Relaxed structures: P63/mmc BN(0001) on F-43m ScPtSb(110)

10 cells of BN(0001) on 2 of ScPtSb(110), with [1-100] along [1-10]; the film is strained by +3.4% and +1.3% in the plane and +0.5% along its normal. The learned potential PET-MAD placed the film on the substrate, for up to three pairs of terminations. DFT then relaxed up to 6 Å on each side of the interface, with the rest of the substrate held and the rest of the film rigid, and the same atoms of each slab alone.

The interface (60 B, 60 N, 20 Pt, 20 Sb and 20 Sc atoms), relaxed in r2SCAN+rVV10:
180
Lattice="4.482 0 0 0 12.6769 0 0 0 53.76" pbc="T T F"
Sb 2.244 6.236 6.517
Sb 2.244 12.575 6.517
Sc 2.244 3.084 6.797
Sc 2.244 9.422 6.797
Pt 0.001 1.497 6.88
Pt 0.001 7.836 6.88
Sb 0 3.183 8.949
Pt 2.238 4.739 8.946
Sc 0.001 6.318 8.929
Sb 0 9.521 8.949
Pt 2.238 11.078 8.946
Sc 0.001 12.657 8.929
Sb 2.241 0 11.181
Pt 0 1.585 11.181
Sc 2.241 3.169 11.181
Sb 2.241 6.338 11.181
Pt 0 7.923 11.181
Sc 2.241 9.508 11.181
Sc 0 0 13.422
Sb 0 3.169 13.422
Pt 2.241 4.754 13.422
Sc 0 6.338 13.422
Sb 0 9.508 13.422
Pt 2.241 11.092 13.422
Sb 2.241 0 15.663
Pt 0 1.585 15.663
Sc 2.241 3.169 15.663
Sb 2.241 6.338 15.663
Pt 0 7.923 15.663
Sc 2.241 9.508 15.663
Sc 0 0 17.904
Sb 0 3.169 17.904
Pt 2.241 4.754 17.904
Sc 0 6.338 17.904
Sb 0 9.508 17.904
Pt 2.241 11.092 17.904
Sb 2.241 0 20.145
Pt 0 1.585 20.145
Sc 2.241 3.169 20.145
Sb 2.241 6.338 20.145
Pt 0 7.923 20.145
Sc 2.241 9.508 20.145
Sb 0.002 3.163 22.39
Pt 2.243 4.754 22.383
Sc 0.002 6.322 22.38
Sb 0.002 9.5 22.393
Pt 2.243 11.091 22.384
Sc 0.003 12.658 22.378
Sb 2.247 0.023 24.618
Pt 0.006 1.531 24.593
Sc 2.247 3.152 24.645
Sb 2.245 6.36 24.62
Pt 0.004 7.87 24.598
Sc 2.245 9.492 24.651
Pt 2.248 4.705 26.676
Pt 2.253 11.049 26.678
Sc 0.005 6.259 26.802
Sc 0.012 12.606 26.802
Sb 0.008 3.044 26.995
Sb 0.008 9.386 27.008
N 0.926 0.544 30.42
B 2.421 0.55 30.441
N 0.926 5.618 30.429
B 2.419 5.612 30.446
N 3.17 6.883 30.443
N 3.169 11.954 30.427
B 0.174 1.822 30.454
N 3.164 1.818 30.469
N 0.931 3.084 30.495
B 2.416 3.085 30.47
B 0.175 4.345 30.464
N 3.169 4.35 30.472
B 0.179 6.889 30.467
N 0.924 8.155 30.494
B 2.414 8.156 30.474
B 0.171 9.422 30.477
N 3.163 9.424 30.493
N 0.926 10.687 30.473
B 2.413 10.686 30.456
B 0.177 11.949 30.451
B 0.88 0.574 33.745
N 2.37 0.572 33.742
N 0.129 1.841 33.742
B 3.12 1.842 33.743
B 0.88 3.11 33.745
N 2.37 3.11 33.742
N 0.127 4.377 33.743
B 3.12 4.377 33.743
B 0.882 5.642 33.746
N 2.372 5.645 33.744
N 0.131 6.911 33.748
B 3.123 6.912 33.747
N 2.369 10.714 33.75
N 0.13 11.983 33.745
B 3.121 11.981 33.745
B 0.881 8.181 33.752
N 2.372 8.18 33.752
N 0.129 9.449 33.754
B 3.122 9.448 33.751
B 0.88 10.715 33.751
N 0.913 0.561 37.009
B 2.404 0.561 37.01
B 0.163 1.829 37.01
N 3.154 1.829 37.009
N 0.913 3.096 37.009
B 2.404 3.096 37.01
B 0.163 4.364 37.01
N 3.154 4.364 37.009
N 0.913 5.632 37.009
B 2.404 5.632 37.01
B 0.163 6.899 37.01
N 3.154 6.899 37.009
N 0.913 8.167 37.009
B 2.404 8.167 37.01
B 0.163 9.435 37.01
N 3.154 9.435 37.009
N 0.913 10.702 37.009
B 2.404 10.702 37.01
B 0.163 11.97 37.01
N 3.154 11.97 37.009
B 0.913 0.562 40.261
N 2.403 0.562 40.262
N 0.162 1.83 40.262
B 3.154 1.83 40.261
B 0.913 3.097 40.261
N 2.403 3.097 40.262
N 0.162 4.365 40.262
B 3.154 4.365 40.261
B 0.913 5.633 40.261
N 2.403 5.633 40.262
N 0.162 6.9 40.262
B 3.154 6.9 40.261
B 0.913 8.168 40.261
N 2.403 8.168 40.262
N 0.162 9.436 40.262
B 3.154 9.436 40.261
B 0.913 10.704 40.261
N 2.403 10.703 40.262
N 0.162 11.971 40.262
B 3.154 11.971 40.261
N 0.924 0.551 43.657
B 2.415 0.551 43.658
B 0.174 1.819 43.658
N 3.165 1.819 43.657
N 0.924 3.086 43.657
B 2.415 3.087 43.658
B 0.174 4.354 43.658
N 3.165 4.354 43.657
N 0.924 5.622 43.657
B 2.415 5.622 43.658
B 0.174 6.89 43.658
N 3.165 6.889 43.657
N 0.924 8.157 43.657
B 2.415 8.157 43.658
B 0.174 9.425 43.658
N 3.165 9.425 43.657
N 0.924 10.692 43.657
B 2.415 10.693 43.658
B 0.174 11.96 43.658
N 3.165 11.96 43.657
B 0.919 0.557 47.033
N 2.409 0.557 47.036
N 0.168 1.825 47.036
B 3.16 1.825 47.033
B 0.919 3.093 47.033
N 2.409 3.093 47.036
N 0.168 4.36 47.036
B 3.16 4.361 47.033
B 0.919 5.628 47.033
N 2.409 5.628 47.036
N 0.168 6.896 47.036
B 3.16 6.896 47.033
B 0.919 8.164 47.033
N 2.409 8.164 47.036
N 0.168 9.431 47.036
B 3.16 9.431 47.033
B 0.919 10.699 47.033
N 2.409 10.699 47.036
N 0.168 11.966 47.036
B 3.16 11.967 47.033

The strained slab of P63/mmc BN(0001) alone (60 B and 60 N atoms), relaxed in r2SCAN+rVV10:
120
Lattice="4.482 0 0 0 12.6769 0 0 0 30.24" pbc="T T F"
N 0.908 0.586 6.721
B 2.399 0.585 6.723
B 0.158 1.853 6.723
N 3.149 1.853 6.721
N 0.907 3.121 6.721
B 2.399 3.121 6.722
B 0.158 4.389 6.723
N 3.149 4.389 6.721
N 0.908 5.657 6.721
B 2.399 5.657 6.723
B 0.158 6.924 6.722
N 3.149 6.924 6.721
N 0.908 8.191 6.721
B 2.399 8.191 6.723
B 0.158 9.459 6.723
N 3.149 9.46 6.721
N 0.908 10.728 6.721
B 2.399 10.727 6.722
B 0.158 11.995 6.723
N 3.149 11.995 6.721
B 0.882 0.592 10.092
N 2.372 0.591 10.093
N 0.131 1.859 10.092
B 3.123 1.859 10.093
B 0.882 3.127 10.092
N 2.372 3.127 10.092
N 0.131 4.395 10.092
B 3.123 4.395 10.093
B 0.882 5.662 10.093
N 2.372 5.662 10.092
N 0.131 6.93 10.092
B 3.123 6.93 10.092
B 0.882 8.198 10.093
N 2.372 8.198 10.093
N 0.131 9.465 10.093
B 3.123 9.465 10.093
B 0.882 10.733 10.092
N 2.372 10.733 10.093
N 0.131 12.001 10.093
B 3.123 12.001 10.092
N 0.886 0.594 13.493
B 2.376 0.594 13.493
B 0.135 1.862 13.493
N 3.127 1.862 13.493
N 0.886 3.129 13.493
B 2.376 3.129 13.493
B 0.135 4.397 13.493
N 3.127 4.397 13.493
N 0.886 5.665 13.493
B 2.376 5.665 13.493
B 0.135 6.933 13.493
N 3.127 6.932 13.493
N 0.886 8.2 13.493
B 2.376 8.2 13.493
B 0.135 9.468 13.493
N 3.127 9.468 13.493
N 0.886 10.736 13.493
B 2.376 10.736 13.493
B 0.135 12.003 13.493
N 3.127 12.003 13.493
B 0.885 0.595 16.745
N 2.376 0.595 16.745
N 0.135 1.863 16.745
B 3.127 1.863 16.745
B 0.885 3.13 16.745
N 2.376 3.13 16.745
N 0.135 4.398 16.745
B 3.127 4.398 16.745
B 0.885 5.666 16.745
N 2.376 5.666 16.745
N 0.135 6.934 16.745
B 3.127 6.934 16.745
B 0.885 8.201 16.745
N 2.376 8.201 16.745
N 0.135 9.469 16.745
B 3.127 9.469 16.745
B 0.885 10.737 16.745
N 2.376 10.736 16.745
N 0.135 12.004 16.745
B 3.127 12.004 16.745
N 0.897 0.584 20.141
B 2.387 0.584 20.141
B 0.146 1.852 20.141
N 3.138 1.852 20.141
N 0.897 3.119 20.141
B 2.387 3.12 20.141
B 0.146 4.387 20.141
N 3.138 4.387 20.141
N 0.897 5.655 20.141
B 2.387 5.655 20.141
B 0.146 6.923 20.141
N 3.138 6.922 20.141
N 0.897 8.19 20.141
B 2.387 8.19 20.141
B 0.146 9.458 20.141
N 3.138 9.458 20.141
N 0.897 10.725 20.141
B 2.387 10.726 20.141
B 0.146 11.993 20.141
N 3.138 11.993 20.141
B 0.892 0.591 23.516
N 2.382 0.59 23.519
N 0.141 1.858 23.519
B 3.132 1.858 23.516
B 0.892 3.126 23.516
N 2.382 3.126 23.519
N 0.141 4.394 23.519
B 3.132 4.394 23.516
B 0.892 5.661 23.516
N 2.382 5.661 23.519
N 0.141 6.929 23.519
B 3.132 6.929 23.516
B 0.892 8.197 23.516
N 2.382 8.197 23.519
N 0.141 9.464 23.519
B 3.132 9.464 23.516
B 0.892 10.732 23.516
N 2.382 10.732 23.519
N 0.141 12 23.519
B 3.132 12 23.516
